Relaxed structures from a DFT study of these cases:
- bis(ethylcyclopentadienyl)ruthenium adsorbed on a full inhibitor layer of butanal (bound by butanal + H* → C4H9O*; 3.0 per nm²) on hydroxylated monoclinic ZrO2(-111), with 4.5 bridging OH per nm²
- the reaction [C4H8O]H* + Ru(EtCp)2 → [C4H8O]Ru(EtCp)* + EtCpH (Ru(EtCp)2 = bis(ethylcyclopentadienyl)ruthenium) at a full inhibitor layer of butanal (bound by butanal + H* → C4H9O*; 3.0 per nm²) on hydroxylated monoclinic ZrO2(-111), with 4.5 bridging OH per nm²
- the reaction O-H* + Ru(EtCp)2 → O-Ru(EtCp)* + EtCpH (Ru(EtCp)2 = bis(ethylcyclopentadienyl)ruthenium) at a full inhibitor layer of butanal (bound by butanal + H* → C4H9O*; 3.0 per nm²) on hydroxylated monoclinic ZrO2(-111), with 4.5 bridging OH per nm²
- bis(ethylcyclopentadienyl)ruthenium adsorbed on a full inhibitor layer of butanal (bound by butanal + H* → C4H9O*; 3.0 per nm²), less one molecule per cell, on hydroxylated monoclinic ZrO2(-111), with 4.5 bridging OH per nm²
- the reaction O-H* + Ru(EtCp)2 → O-Ru(EtCp)* + EtCpH (Ru(EtCp)2 = bis(ethylcyclopentadienyl)ruthenium) at a full inhibitor layer of butanal (bound by butanal + H* → C4H9O*; 3.0 per nm²), less one molecule per cell, on hydroxylated monoclinic ZrO2(-111), with 4.5 bridging OH per nm²
- the reaction [C4H8O]H* + Ru(EtCp)2 → [C4H8O]Ru(EtCp)* + EtCpH (Ru(EtCp)2 = bis(ethylcyclopentadienyl)ruthenium) at a full inhibitor layer of butanal (bound by butanal + H* → C4H9O*; 3.0 per nm²), less one molecule per cell, on hydroxylated monoclinic ZrO2(-111), with 4.5 bridging OH per nm²

They can include metastable forms and reference structures, such as a clean host or a free molecule. Learned potentials proposed many of the starting structures, and made any amorphous part.

A slab (C30H62O82RuZr36), relaxed in r2SCAN+rVV10 with the first 45 atoms held:
211
Lattice="11.9703 0 0 -4.9808 11.1149 0 0 0 32.5" pbc="T T F"
H 0.136 2.003 6.001
H 6.455 5.707 6.001
H 0.808 9.414 6
H 7.439 2.711 6.131
H 1.79 6.416 6.131
H -3.862 10.115 6.135
O -0.314 2.757 6.399
O 6.005 6.461 6.4
O 0.357 10.167 6.4
O 7.946 3.331 6.665
O 2.297 7.037 6.664
O -3.355 10.739 6.665
O 10.665 0.424 7.316
O 5.014 4.129 7.315
O -0.636 7.834 7.316
O 4.149 0.677 7.63
O 8.146 0.699 7.563
Zr 9.684 2.355 7.648
O -1.501 4.382 7.631
O 2.496 4.404 7.561
Zr 4.033 6.059 7.648
O -3.155 8.109 7.562
O 4.819 8.087 7.63
Zr -1.617 9.764 7.648
Zr 3.741 2.632 8.046
Zr -1.91 6.337 8.046
Zr 4.411 10.042 8.046
Zr 6.226 0.108 8.101
Zr 0.575 3.813 8.1
Zr 6.894 7.518 8.101
O 1.751 2.014 8.175
O 8.07 5.719 8.178
O 2.42 9.424 8.178
Zr 0.501 0.4 8.405
Zr 6.821 4.106 8.405
Zr 1.17 7.811 8.405
O 5.89 2.14 8.743
O 0.24 5.845 8.743
O 6.559 9.55 8.743
O -0.659 2.231 9.026
O 5.661 5.936 9.027
O 0.01 9.641 9.027
O 8.57 3.07 9.241
O 2.919 6.775 9.241
O -2.731 10.48 9.241
O 3.789 3.029 9.984
O -1.846 6.724 9.982
O 4.473 10.433 9.986
O 6.672 0.182 10.307
O 1.036 3.888 10.318
O 7.347 7.598 10.304
O 0.248 0.32 10.542
O 6.56 4.022 10.536
O 0.916 7.722 10.542
Zr -0.081 5.73 10.849
Zr 5.537 2.041 10.865
Zr 6.222 9.443 10.854
O 4.239 0.459 11.042
O -1.394 4.166 11.047
O 4.917 7.877 11.045
Zr 6.055 6.028 11.145
Zr 0.404 9.739 11.143
Zr -0.262 2.334 11.16
Zr 8.62 3.542 11.256
Zr 2.969 7.247 11.266
Zr -2.683 10.952 11.267
O 9.759 1.734 11.432
O 4.102 5.444 11.438
O -1.556 9.141 11.427
Zr 8.421 0.172 11.57
Zr 2.787 3.867 11.608
Zr -2.879 7.574 11.566
O 1.797 1.856 11.907
O 8.139 5.566 11.85
O 2.481 9.275 11.868
O 7.308 1.994 12.05
O 1.657 5.701 12.099
O -4.003 9.4 12.081
O 4.503 2.901 12.442
O -1.114 6.61 12.43
O 5.216 10.338 12.455
O 6.159 6.538 13.146
O 0.486 10.211 13.146
O -0.179 2.816 13.196
O 8.978 3.651 13.464
O 3.314 7.383 13.487
O -2.349 11.048 13.498
O 8.103 0.082 13.671
O 2.458 3.772 13.736
O -3.206 7.454 13.68
Zr 7.861 5.455 13.99
Zr 2.203 9.204 14.012
Zr 1.541 1.765 14.052
O 6.54 3.908 14.058
O 0.255 0.174 14.323
Zr 7.686 2.088 14.34
O 0.916 7.611 14.282
Zr 4.55 3.317 14.443
Zr 2.088 5.8 14.41
Zr -1.076 6.992 14.363
Zr -3.571 9.444 14.369
Zr 5.23 10.761 14.395
O 5.724 1.466 14.559
Zr -1.272 3.607 14.712
O 0.129 5.201 14.708
Zr 5.078 7.314 14.67
O 6.429 8.892 14.707
Zr -0.582 11.002 14.694
O -1.49 8.973 14.82
O 9.747 1.64 14.912
O 4.144 5.34 14.858
O -2.354 5.462 15.144
O 3.972 9.244 15.138
O 3.282 1.75 15.183
O 0.447 2.541 15.741
O 6.73 6.181 15.726
O 1.116 10.05 15.698
O 7.569 2.616 16.322
H 5.799 4.556 16.403
O 2.246 6.447 16.425
H 7.195 6.74 16.358
H 0.916 9.393 16.373
O 5.456 3.648 16.549
O -3.468 9.69 16.455
H 3.993 8.268 16.716
O 4.37 7.37 16.817
H 3.027 0.529 16.911
O -1.464 10.806 16.851
H 6.607 11.102 16.903
C 0.237 2.897 17.044
O -1.042 3.597 16.965
H 5.415 1.092 17.086
H 10.235 1.118 17.104
H -1.731 8.825 17.104
C 6.55 2.894 17.187
C -2.373 9.709 17.247
C 3.282 6.487 17.308
H 0.992 3.624 17.39
H 3.796 5.523 17.401
C 11.084 0.654 17.614
H -1.185 4.218 17.705
H 8.609 4.847 17.727
C 5.971 1.652 17.834
H 2.642 9.074 17.918
C 0.109 1.743 18.02
H 3.313 2.376 17.961
H 6.891 3.571 17.973
H 6.832 1.027 18.096
H 1.109 1.324 18.161
H 0.264 5.787 18.208
H 1.158 8.18 18.176
H 5.039 10.079 18.474
C 2.149 8.372 18.603
H 4.047 3.755 18.746
C 2.913 7.055 18.674
H 7.452 8.766 18.737
C -2.685 9.872 18.722
H 9.493 2.539 18.77
C 8.588 4.58 18.776
C 5.606 10.954 18.803
C 3.839 2.692 18.867
H -3.182 10.831 18.892
H -0.183 2.175 18.985
H -3.085 7.785 18.977
C 5.12 1.886 19.079
H 2.326 6.318 19.224
H 3.847 7.193 19.23
C -3.55 8.739 19.246
C 9.067 3.353 19.336
C 0.011 5.776 19.262
H -1.734 9.909 19.268
H 9.932 0.433 19.446
H 6.432 10.597 19.42
H 4.858 0.903 19.484
H -0.98 7.76 19.55
H 3.162 2.575 19.719
H 7.563 6.317 19.741
H 5.732 2.377 19.846
C 8.031 5.351 19.839
H 1.414 9.95 19.907
H 0.872 3.837 19.996
C -0.621 6.837 19.978
C 2.013 9.037 19.966
C 0.356 4.761 20.213
Ru -1.807 5.027 20.187
H 2.995 9.309 20.362
H 7.825 0.822 20.699
C 8.838 3.373 20.748
H 1.537 8.366 20.684
C -3.726 8.815 20.757
C 8.195 4.615 21.05
H 7.602 8.021 21.142
H -4.168 9.77 21.053
H -2.76 8.732 21.262
H 10.057 1.765 21.413
C -0.673 6.472 21.357
C -0.064 5.185 21.512
C 7.986 1.222 21.702
C 9.118 2.252 21.697
H 7.049 1.677 22.028
H 7.893 4.942 22.035
H -1.109 7.064 22.148
H 8.213 0.387 22.367
H 0.094 3.366 22.589
H 9.264 2.651 22.704
C 0.16 4.439 22.791
H 1.189 4.621 23.126
H -1.839 4.698 23.577
C -0.806 4.823 23.905
H -0.675 5.866 24.199
H -0.647 4.207 24.791

A slab (C30H62O82RuZr36), relaxed in r2SCAN+rVV10 with the first 45 atoms held:
211
Lattice="11.9703 0 0 -4.9808 11.1149 0 0 0 32.5" pbc="T T F"
H 0.136 2.003 6.001
H 6.455 5.707 6.001
H 0.808 9.414 6
H 7.439 2.711 6.131
H 1.79 6.416 6.131
H -3.862 10.115 6.135
O -0.314 2.757 6.399
O 6.005 6.461 6.4
O 0.357 10.167 6.4
O 7.946 3.331 6.665
O 2.297 7.037 6.664
O -3.355 10.739 6.665
O 10.665 0.424 7.316
O 5.014 4.129 7.315
O -0.636 7.834 7.316
O 4.149 0.677 7.63
O 8.146 0.699 7.563
Zr 9.684 2.355 7.648
O -1.501 4.382 7.631
O 2.496 4.404 7.561
Zr 4.033 6.059 7.648
O -3.155 8.109 7.562
O 4.819 8.087 7.63
Zr -1.617 9.764 7.648
Zr 3.741 2.632 8.046
Zr -1.91 6.337 8.046
Zr 4.411 10.042 8.046
Zr 6.226 0.108 8.101
Zr 0.575 3.813 8.1
Zr 6.894 7.518 8.101
O 1.751 2.014 8.175
O 8.07 5.719 8.178
O 2.42 9.424 8.178
Zr 0.501 0.4 8.405
Zr 6.821 4.106 8.405
Zr 1.17 7.811 8.405
O 5.89 2.14 8.743
O 0.24 5.845 8.743
O 6.559 9.55 8.743
O -0.659 2.231 9.026
O 5.661 5.936 9.027
O 0.01 9.641 9.027
O 8.57 3.07 9.241
O 2.919 6.775 9.241
O -2.731 10.48 9.241
O 3.793 3.026 9.989
O -1.847 6.73 9.978
O 4.475 10.433 9.985
O 6.675 0.185 10.307
O 1.037 3.883 10.315
O 7.346 7.601 10.305
O 0.249 0.322 10.541
O 6.561 4.023 10.539
O 0.915 7.723 10.542
Zr -0.082 5.73 10.843
Zr 5.54 2.042 10.868
Zr 6.225 9.444 10.853
O 4.24 0.462 11.035
O -1.395 4.167 11.041
O 4.915 7.876 11.037
Zr 0.404 9.742 11.146
Zr -0.26 2.331 11.157
Zr 6.049 6.034 11.157
Zr 8.62 3.547 11.252
Zr 2.971 7.247 11.264
Zr -2.682 10.959 11.27
O 9.758 1.734 11.431
O 4.103 5.439 11.443
O -1.551 9.147 11.435
Zr 8.425 0.167 11.568
Zr 2.79 3.855 11.609
Zr -2.881 7.583 11.56
O 1.799 1.856 11.912
O 8.128 5.576 11.852
O 2.481 9.272 11.866
O 7.311 1.991 12.054
O 1.658 5.693 12.085
O -4 9.409 12.079
O -1.126 6.606 12.415
O 4.51 2.891 12.462
O 5.221 10.33 12.456
O 0.505 10.254 13.145
O -0.171 2.812 13.187
O 6.142 6.558 13.165
O 8.982 3.656 13.443
O 3.323 7.378 13.486
O -2.347 11.071 13.503
O 8.108 0.072 13.67
O 2.462 3.766 13.735
O -3.209 7.468 13.673
O 6.55 3.911 14.046
Zr 7.854 5.47 13.985
Zr 2.203 9.198 14.01
Zr 1.536 1.772 14.071
O 0.908 7.612 14.217
O 0.259 0.17 14.325
Zr 7.708 2.084 14.311
Zr -1.078 7.005 14.342
Zr 2.083 5.786 14.363
Zr -3.563 9.452 14.369
Zr 5.232 10.747 14.397
Zr 4.574 3.326 14.464
O 5.756 1.485 14.62
Zr -1.274 3.636 14.678
O 0.11 5.199 14.672
Zr 5.062 7.317 14.719
O 6.436 8.89 14.739
Zr -0.572 11.021 14.7
O -1.472 8.995 14.771
O 9.755 1.626 14.885
O 4.152 5.335 14.871
O -2.36 5.482 15.11
O 3.971 9.224 15.145
O 3.294 1.76 15.191
O 6.728 6.197 15.748
O 1.126 10.047 15.697
O 0.391 2.55 15.758
O 7.735 2.689 16.297
O 2.168 6.394 16.335
H 5.911 4.642 16.397
H 7.241 6.739 16.359
H 0.947 9.434 16.417
O -3.386 9.687 16.452
O 5.611 3.724 16.58
H 6.516 10.957 16.688
H 3.827 8.217 16.819
O 4.223 7.33 16.908
H -1.592 8.83 16.933
O -1.398 10.817 16.886
H 3.057 0.515 16.97
H 9.902 2.716 17.011
O -1.351 3.379 16.966
H 10.026 0.746 17.135
H 5.681 1.197 17.123
C -0.024 2.744 17.055
C 6.748 3.027 17.188
C -2.258 9.655 17.205
C 3.135 6.394 17.288
H 3.675 5.441 17.359
C 10.984 0.364 17.505
H 0.587 3.521 17.535
H -2.396 6.863 17.652
H 7.88 0.513 17.887
C -0.084 1.517 17.948
C 6.168 1.808 17.884
H 7.153 3.746 17.918
H 0.881 7.933 17.978
H 0.942 1.15 18.057
H 2.331 8.914 18.192
H 5.196 9.612 18.274
C 7.211 0.977 18.62
H 5.394 2.142 18.584
C 2.583 6.808 18.642
C 1.753 8.086 18.625
H 7.758 8.292 18.55
C 5.744 10.487 18.631
C -2.468 7.039 18.729
C -2.525 9.602 18.694
H 6.619 6.227 18.785
H -0.394 1.868 18.94
H 1.957 5.981 18.998
H -3.116 10.473 18.996
H 6.697 0.155 19.127
H 8.716 2.46 19.142
H -1.447 7.081 19.123
C -3.247 8.309 19.066
H 6.683 10.131 19.057
H 9.013 6.164 19.164
H -1.564 9.659 19.215
H 3.412 6.908 19.344
H 5.164 10.947 19.433
C 8.006 1.79 19.635
H 5.32 4.022 19.577
C 6.002 6.145 19.667
C 1.305 8.477 20.027
H 0.677 9.369 20.021
C 5.306 4.973 20.088
H -3.472 8.319 20.137
H 7.342 2.418 20.235
H 8.572 1.152 20.317
H 0.733 7.668 20.491
C 5.718 7.186 20.602
H 6.091 8.198 20.563
H 2.168 8.677 20.667
H 3.843 2.589 20.784
H 9.19 4.214 20.834
C 4.584 5.273 21.289
Ru 6.724 5.56 21.647
C 4.845 6.648 21.6
H 2.624 4.574 21.678
C 8.698 4.627 21.702
H -2.586 6.757 21.712
C 3.946 2.883 21.831
C 3.646 4.365 22.021
H 4.968 2.655 22.141
C 8.8 5.972 22.168
H 3.26 2.267 22.415
H 4.444 7.186 22.447
H 7.537 2.886 22.509
C 7.819 3.927 22.585
H 3.663 4.619 23.086
C 7.983 6.099 23.334
C 7.37 4.83 23.6
H 7.84 7.004 23.905
H 5.797 3.686 24.441
H 5.112 6.124 24.583
C 6.493 4.468 24.759
C 5.721 5.642 25.349
H 7.116 4.018 25.541
H 6.397 6.394 25.759
H 5.066 5.312 26.156

A slab (C30H62O82RuZr36), relaxed in r2SCAN+rVV10 with the first 45 atoms held:
211
Lattice="11.9703 0 0 -4.9808 11.1149 0 0 0 32.5" pbc="T T F"
H 0.136 2.003 6.001
H 6.455 5.707 6.001
H 0.808 9.414 6
H 7.439 2.711 6.131
H 1.79 6.416 6.131
H -3.862 10.115 6.135
O -0.314 2.757 6.399
O 6.005 6.461 6.4
O 0.357 10.167 6.4
O 7.946 3.331 6.665
O 2.297 7.037 6.664
O -3.355 10.739 6.665
O 10.665 0.424 7.316
O 5.014 4.129 7.315
O -0.636 7.834 7.316
O 4.149 0.677 7.63
O 8.146 0.699 7.563
Zr 9.684 2.355 7.648
O -1.501 4.382 7.631
O 2.496 4.404 7.561
Zr 4.033 6.059 7.648
O -3.155 8.109 7.562
O 4.819 8.087 7.63
Zr -1.617 9.764 7.648
Zr 3.741 2.632 8.046
Zr -1.91 6.337 8.046
Zr 4.411 10.042 8.046
Zr 6.226 0.108 8.101
Zr 0.575 3.813 8.1
Zr 6.894 7.518 8.101
O 1.751 2.014 8.175
O 8.07 5.719 8.178
O 2.42 9.424 8.178
Zr 0.501 0.4 8.405
Zr 6.821 4.106 8.405
Zr 1.17 7.811 8.405
O 5.89 2.14 8.743
O 0.24 5.845 8.743
O 6.559 9.55 8.743
O -0.659 2.231 9.026
O 5.661 5.936 9.027
O 0.01 9.641 9.027
O 8.57 3.07 9.241
O 2.919 6.775 9.241
O -2.731 10.48 9.241
O 3.791 3.027 9.991
O -1.843 6.733 9.978
O 4.474 10.435 9.983
O 6.673 0.185 10.308
O 1.041 3.885 10.317
O 7.345 7.603 10.302
O 0.249 0.323 10.54
O 6.559 4.022 10.537
O 0.915 7.722 10.544
Zr -0.079 5.73 10.846
Zr 5.537 2.043 10.868
Zr 6.223 9.443 10.851
O 4.24 0.461 11.032
O -1.395 4.167 11.032
O 4.912 7.876 11.035
Zr 6.049 6.032 11.148
Zr -0.259 2.332 11.155
Zr 8.621 3.547 11.249
Zr 0.403 9.744 11.151
Zr 2.968 7.246 11.267
Zr -2.681 10.961 11.271
O 9.76 1.734 11.433
O 4.102 5.438 11.443
O -1.55 9.147 11.441
Zr 8.422 0.168 11.567
Zr 2.788 3.857 11.618
Zr -2.879 7.581 11.557
O 8.134 5.577 11.838
O 1.802 1.855 11.914
O 2.473 9.275 11.87
O 7.31 1.991 12.053
O 1.658 5.693 12.098
O -4 9.41 12.073
O -1.123 6.6 12.423
O 5.208 10.323 12.449
O 4.507 2.886 12.468
O 6.154 6.555 13.15
O -0.157 2.838 13.176
O 0.491 10.256 13.158
O 8.982 3.663 13.433
O 3.321 7.382 13.483
O -2.34 11.071 13.507
O 8.1 0.075 13.668
O 2.463 3.767 13.749
O -3.205 7.473 13.666
O 6.551 3.909 14.027
Zr 7.862 5.469 13.971
Zr 2.2 9.204 14.016
Zr 1.538 1.771 14.072
O 0.909 7.613 14.225
O 0.248 0.176 14.279
Zr 7.7 2.09 14.312
Zr 2.089 5.798 14.393
Zr -1.077 7.01 14.35
Zr -3.568 9.461 14.352
Zr 5.228 10.755 14.386
Zr 4.574 3.322 14.468
O 5.754 1.485 14.649
Zr -1.274 3.64 14.661
O 0.123 5.207 14.718
Zr 5.071 7.321 14.689
O 6.435 8.896 14.721
Zr -0.576 11.014 14.73
O -1.483 8.992 14.806
O 9.749 1.637 14.853
O 4.154 5.337 14.864
O -2.357 5.485 15.103
O 3.971 9.233 15.14
O 3.289 1.753 15.209
O 0.359 2.518 15.742
O 6.734 6.187 15.718
O 1.121 10.044 15.705
O 7.755 2.709 16.301
H 5.918 4.691 16.326
O 2.236 6.487 16.358
H 7.213 6.691 16.384
H 0.952 9.421 16.419
O -3.421 9.799 16.417
O 5.641 3.77 16.544
H 6.436 10.88 16.718
H 3.982 8.25 16.768
O -1.378 3.387 16.929
O 4.349 7.349 16.864
H 3.078 0.519 17.016
H 9.954 0.755 17
C -0.074 2.71 17.034
H 9.839 2.768 17.003
H -1.718 8.818 16.996
O -1.402 10.803 16.964
C 6.796 3.143 17.185
C -2.345 9.689 17.232
C 3.218 6.481 17.297
H 5.906 1.217 17.414
H 3.709 5.505 17.403
C 10.862 0.352 17.463
H 0.556 3.464 17.521
H 7.223 3.944 17.814
H 2.539 9.034 17.846
C -0.193 1.488 17.924
H 0.82 1.098 18.071
C 6.264 2.024 18.062
H 1.03 8.183 18.141
H 7.499 8.453 18.336
H 4.991 9.647 18.255
H 4.291 2.777 18.442
H -0.758 5.292 18.385
H 7.117 1.621 18.622
C 2.76 7.023 18.643
H -3.03 7.5 18.639
C 2.032 8.361 18.55
C 5.483 10.553 18.615
C -2.72 9.63 18.702
H -0.529 1.861 18.9
C 5.172 2.484 19.022
C -3.578 8.394 18.966
H -3.263 10.536 18.995
H 2.105 6.284 19.11
H 6.354 10.246 19.194
H 3.646 7.118 19.281
H -1.802 9.592 19.299
H 4.791 11.059 19.294
C -0.358 5.38 19.384
H 4.472 0.505 19.543
H 5.505 3.392 19.542
H 0.932 3.55 19.602
H 1.373 10.003 19.811
C 1.927 9.066 19.895
C 4.797 1.42 20.043
H 7.999 4.166 19.981
C 0.522 4.453 20.028
H -1.214 7.313 20.113
H 9.544 1.993 20.327
C -0.602 6.444 20.302
H 2.922 9.299 20.287
C 7.989 8.238 20.426
H 7.336 7.373 20.561
H 1.422 8.434 20.628
H 5.648 1.168 20.681
H 3.984 1.756 20.693
H 7.452 9.12 20.783
C 8.58 3.937 20.862
H 3.51 4.48 20.936
C 9.405 2.786 21.046
H -3.111 8.098 21.072
Ru -1.324 4.576 21.171
H 0.267 1.591 21.316
C 0.825 4.936 21.34
H 10.986 0.353 21.412
C 0.12 6.171 21.504
C -0.309 0.971 22.007
C 3.242 4.774 21.954
H 3.34 5.86 22.019
C 8.653 4.723 22.05
H 1.746 3.244 22.24
H 8.133 5.65 22.232
C 10.001 2.853 22.348
C 1.813 4.336 22.285
H 0.149 6.796 22.385
H 0.379 0.302 22.526
H 3.962 4.322 22.638
C 10.891 1.838 22.994
C 9.526 4.056 22.962
H 1.56 4.624 23.309
H 10.282 1.194 23.641
H -0.382 2.359 23.657
H 9.778 4.39 23.958

A slab (C16H44O82Zr36), relaxed in r2SCAN+rVV10 with the first 45 atoms held:
178
Lattice="11.9703 0 0 -4.9808 11.1149 0 0 0 27.5" pbc="T T F"
H 0.136 2.003 6.001
H 6.455 5.707 6.001
H 0.808 9.414 6
H 7.439 2.711 6.131
H 1.79 6.416 6.131
H -3.862 10.115 6.135
O -0.314 2.757 6.399
O 6.005 6.461 6.4
O 0.357 10.167 6.4
O 7.946 3.331 6.665
O 2.297 7.037 6.664
O -3.355 10.739 6.665
O 10.665 0.424 7.316
O 5.014 4.129 7.315
O -0.636 7.834 7.316
O 4.149 0.677 7.63
O 8.146 0.699 7.563
Zr 9.684 2.355 7.648
O -1.501 4.382 7.631
O 2.496 4.404 7.561
Zr 4.033 6.059 7.648
O -3.155 8.109 7.562
O 4.819 8.087 7.63
Zr -1.617 9.764 7.647
Zr 3.741 2.632 8.046
Zr -1.91 6.337 8.046
Zr 4.411 10.042 8.046
Zr 6.226 0.108 8.101
Zr 0.575 3.813 8.1
Zr 6.894 7.518 8.101
O 1.751 2.014 8.175
O 8.07 5.719 8.178
O 2.42 9.424 8.178
Zr 0.501 0.4 8.405
Zr 6.821 4.106 8.405
Zr 1.17 7.811 8.405
O 5.89 2.14 8.743
O 0.24 5.845 8.743
O 6.559 9.55 8.743
O -0.659 2.231 9.026
O 5.661 5.936 9.027
O 0.01 9.641 9.027
O 8.57 3.07 9.241
O 2.919 6.775 9.241
O -2.731 10.48 9.241
O 3.794 3.029 9.985
O -1.849 6.728 9.98
O 4.474 10.433 9.986
O 6.674 0.183 10.308
O 1.036 3.886 10.314
O 7.346 7.599 10.306
O 0.248 0.32 10.541
O 6.562 4.025 10.539
O 0.916 7.724 10.542
Zr -0.083 5.73 10.843
Zr 5.54 2.041 10.868
Zr 6.225 9.444 10.854
O 4.24 0.461 11.034
O -1.396 4.167 11.039
O 4.915 7.877 11.039
Zr 0.404 9.742 11.146
Zr -0.262 2.332 11.155
Zr 6.052 6.032 11.157
Zr 8.619 3.546 11.256
Zr 2.971 7.249 11.263
Zr -2.681 10.954 11.267
O 9.758 1.734 11.432
O 4.103 5.442 11.442
O -1.553 9.144 11.43
Zr 8.425 0.17 11.57
Zr 2.792 3.86 11.601
Zr -2.881 7.58 11.565
O 1.8 1.856 11.9
O 8.133 5.573 11.859
O 2.48 9.276 11.869
O 7.31 1.99 12.051
O 1.657 5.696 12.086
O -4.001 9.405 12.079
O -1.118 6.615 12.418
O 4.505 2.89 12.454
O 5.218 10.332 12.456
O -0.179 2.817 13.187
O 6.149 6.557 13.163
O 0.494 10.237 13.15
O 8.983 3.652 13.455
O 3.315 7.38 13.487
O -2.339 11.058 13.499
O 8.116 0.081 13.676
O 2.463 3.764 13.726
O -3.205 7.461 13.68
Zr 1.554 1.767 14.047
O 6.541 3.916 14.027
Zr 7.861 5.463 13.995
Zr 2.203 9.204 14.011
O 0.254 0.18 14.309
Zr 7.7 2.09 14.325
Zr -1.078 6.999 14.346
O 0.916 7.615 14.264
Zr 2.08 5.781 14.362
Zr -3.568 9.456 14.373
Zr 5.237 10.748 14.397
Zr 4.572 3.326 14.456
O 5.745 1.48 14.599
Zr -1.276 3.58 14.704
O 0.114 5.203 14.679
Zr 5.063 7.317 14.706
O 6.43 8.895 14.723
Zr -0.575 11.013 14.71
O -1.483 8.984 14.812
O 9.772 1.634 14.916
O 4.144 5.338 14.858
O -2.348 5.467 15.135
O 3.971 9.224 15.143
O 3.295 1.758 15.189
O 0.461 2.557 15.72
O 6.716 6.193 15.742
O 1.127 10.055 15.701
O 7.675 2.71 16.267
H 5.88 4.645 16.381
O 2.124 6.261 16.391
H 7.21 6.702 16.394
H 0.925 9.432 16.405
O -3.439 9.756 16.437
O 5.572 3.731 16.575
H 3.782 8.191 16.794
H -0.54 4.81 16.926
O 4.174 7.301 16.858
O -1.42 10.813 16.899
H 11.437 0.312 16.975
H 3.071 0.534 16.97
C 0.391 3.053 16.997
O -0.824 3.887 17.004
H -1.722 8.829 17.055
H 5.643 1.21 17.166
C 6.718 3.038 17.185
H 1.239 3.717 17.224
C -2.353 9.711 17.241
C 3.126 6.351 17.302
H 10.2 1.507 17.37
H 3.697 5.421 17.396
C 11.075 0.984 17.763
C 6.192 1.805 17.899
H 7.13 3.764 17.906
H 0.945 7.941 17.901
C 0.217 1.988 18.06
H 3.499 2.392 18.05
H 2.395 8.916 18.114
H 7.076 1.217 18.165
H 1.176 1.471 18.169
C 1.796 8.117 18.57
H 7.474 8.628 18.598
C 2.608 6.829 18.654
C -2.692 9.779 18.716
H 4.946 10.534 18.732
H 4.185 3.833 18.765
H -3.045 7.663 18.807
C 4.025 2.769 18.933
H -3.222 10.713 18.93
C 10.679 0.171 18.987
H 0.03 2.502 19.009
C 5.344 2.03 19.148
H 1.98 6.029 19.063
C -3.543 8.585 19.134
H 3.456 6.954 19.335
H -1.756 9.794 19.286
H 6.554 10.76 19.415
H 5.13 1.043 19.572
H 10.259 0.813 19.765
H 3.368 2.656 19.799
H 0.732 9.524 19.835
H 5.936 2.559 19.903
C 1.299 8.595 19.927
H 0.65 7.849 20.393
C -3.778 8.53 20.637
H 2.133 8.781 20.607
H 7.575 7.674 20.915
H 7.687 9.433 20.99
H -2.832 8.451 21.178
